Relaxed crystal structures

Fe47ZnGe16 (I4/mmm), relaxed in r2SCAN:
{"group": "I4/mmm", "cell": {"a": 10.38, "c": 14.673}, "sites": [["Fe", "2a", 0, 0, 0], ["Fe", "4c", 0, 0.5, 0], ["Fe", "4d", 0, 0.5, 0.25], ["Fe", "4e", 0, 0, 0.2493], ["Fe", "8f", 0.25, 0.25, 0.25], ["Fe", "8h", 0.2504, 0.2504, 0], ["Fe", "16m", 0.125, 0.125, 0.1249], ["Fe", "16m", 0.1258, 0.1258, 0.375], ["Fe", "32o", 0.1247, 0.3748, 0.1251], ["Zn", "2b", 0, 0, 0.5], ["Ge", "8i", 0.2497, 0, 0], ["Ge", "8j", 0.2453, 0.5, 0], ["Ge", "16n", 0, 0.2497, 0.2498]]}

Fe47AlGe16 (I4/mmm), relaxed in r2SCAN:
{"group": "I4/mmm", "cell": {"a": 10.378, "c": 14.67}, "sites": [["Fe", "2a", 0, 0, 0], ["Fe", "4c", 0, 0.5, 0], ["Fe", "4d", 0, 0.5, 0.25], ["Fe", "4e", 0, 0, 0.2493], ["Fe", "8f", 0.25, 0.25, 0.25], ["Fe", "8h", 0.2502, 0.2502, 0], ["Fe", "16m", 0.1249, 0.1249, 0.125], ["Fe", "16m", 0.1258, 0.1258, 0.375], ["Fe", "32o", 0.1246, 0.3747, 0.1253], ["Al", "2b", 0, 0, 0.5], ["Ge", "8i", 0.2496, 0, 0], ["Ge", "8j", 0.2455, 0.5, 0], ["Ge", "16n", 0, 0.2498, 0.25]]}

NaFe47Ge16 (I4/mmm), relaxed in r2SCAN:
{"group": "I4/mmm", "cell": {"a": 10.394, "c": 14.701}, "sites": [["Na", "2a", 0, 0, 0], ["Fe", "2b", 0, 0, 0.5], ["Fe", "4c", 0, 0.5, 0], ["Fe", "4d", 0, 0.5, 0.25], ["Fe", "4e", 0, 0, 0.2483], ["Fe", "8f", 0.25, 0.25, 0.25], ["Fe", "8h", 0.2485, 0.2485, 0], ["Fe", "16m", 0.125, 0.125, 0.3749], ["Fe", "16m", 0.1293, 0.1293, 0.1274], ["Fe", "32o", 0.1233, 0.3748, 0.3748], ["Ge", "8i", 0.2568, 0, 0], ["Ge", "8j", 0.2505, 0.5, 0], ["Ge", "16n", 0, 0.2503, 0.2503]]}

Fe47NiGe16 (I4/mmm), relaxed in r2SCAN:
{"group": "I4/mmm", "cell": {"a": 10.335, "c": 14.721}, "sites": [["Fe", "2a", 0, 0, 0], ["Fe", "4c", 0, 0.5, 0], ["Fe", "4d", 0, 0.5, 0.25], ["Fe", "4e", 0, 0, 0.248], ["Fe", "8f", 0.25, 0.25, 0.25], ["Fe", "8h", 0.2507, 0.2507, 0], ["Fe", "16m", 0.1241, 0.1241, 0.3739], ["Fe", "16m", 0.1253, 0.1253, 0.1245], ["Fe", "32o", 0.1245, 0.3742, 0.3755], ["Ni", "2b", 0, 0, 0.5], ["Ge", "8i", 0.2503, 0, 0], ["Ge", "8j", 0.2543, 0.5, 0], ["Ge", "16n", 0, 0.2504, 0.2492]]}

MgFe47Ge16 (I4/mmm), relaxed in r2SCAN:
{"group": "I4/mmm", "cell": {"a": 10.385, "c": 14.713}, "sites": [["Mg", "2a", 0, 0, 0], ["Fe", "2b", 0, 0, 0.5], ["Fe", "4c", 0, 0.5, 0], ["Fe", "4d", 0, 0.5, 0.25], ["Fe", "4e", 0, 0, 0.2495], ["Fe", "8f", 0.25, 0.25, 0.25], ["Fe", "8h", 0.2493, 0.2493, 0], ["Fe", "16m", 0.125, 0.125, 0.3749], ["Fe", "16m", 0.128, 0.128, 0.1267], ["Fe", "32o", 0.1239, 0.3748, 0.3748], ["Ge", "8i", 0.2555, 0, 0], ["Ge", "8j", 0.2505, 0.5, 0], ["Ge", "16n", 0, 0.2503, 0.2502]]}

Fe47GaGe16 (I4/mmm), relaxed in r2SCAN:
{"group": "I4/mmm", "cell": {"a": 10.389, "c": 14.675}, "sites": [["Fe", "2a", 0, 0, 0], ["Fe", "4c", 0, 0.5, 0], ["Fe", "4d", 0, 0.5, 0.25], ["Fe", "4e", 0, 0, 0.2488], ["Fe", "8f", 0.25, 0.25, 0.25], ["Fe", "8h", 0.2502, 0.2502, 0], ["Fe", "16m", 0.1249, 0.1249, 0.1249], ["Fe", "16m", 0.1258, 0.1258, 0.3753], ["Fe", "32o", 0.1247, 0.3746, 0.1254], ["Ga", "2b", 0, 0, 0.5], ["Ge", "8i", 0.2497, 0, 0], ["Ge", "8j", 0.2431, 0.5, 0], ["Ge", "16n", 0, 0.2496, 0.2499]]}

Fe47CuGe16 (I4/mmm), relaxed in r2SCAN:
{"group": "I4/mmm", "cell": {"a": 10.355, "c": 14.707}, "sites": [["Fe", "2a", 0, 0, 0], ["Fe", "4c", 0, 0.5, 0], ["Fe", "4d", 0, 0.5, 0.25], ["Fe", "4e", 0, 0, 0.2487], ["Fe", "8f", 0.25, 0.25, 0.25], ["Fe", "8h", 0.2507, 0.2507, 0], ["Fe", "16m", 0.1252, 0.1252, 0.1247], ["Fe", "16m", 0.1248, 0.1248, 0.3746], ["Fe", "32o", 0.1249, 0.3747, 0.3752], ["Cu", "2b", 0, 0, 0.5], ["Ge", "8i", 0.25, 0, 0], ["Ge", "8j", 0.2496, 0.5, 0], ["Ge", "16n", 0, 0.2499, 0.2495]]}

LiFe47Ge16 (I4/mmm), relaxed in r2SCAN:
{"group": "I4/mmm", "cell": {"a": 10.354, "c": 14.702}, "sites": [["Li", "2a", 0, 0, 0], ["Fe", "2b", 0, 0, 0.5], ["Fe", "4c", 0, 0.5, 0], ["Fe", "4d", 0, 0.5, 0.25], ["Fe", "4e", 0, 0, 0.2501], ["Fe", "8f", 0.25, 0.25, 0.25], ["Fe", "8h", 0.2488, 0.2488, 0], ["Fe", "16m", 0.125, 0.125, 0.3751], ["Fe", "16m", 0.1256, 0.1256, 0.1255], ["Fe", "32o", 0.1248, 0.375, 0.3752], ["Ge", "8i", 0.2501, 0, 0], ["Ge", "8j", 0.2502, 0.5, 0], ["Ge", "16n", 0, 0.2499, 0.2503]]}
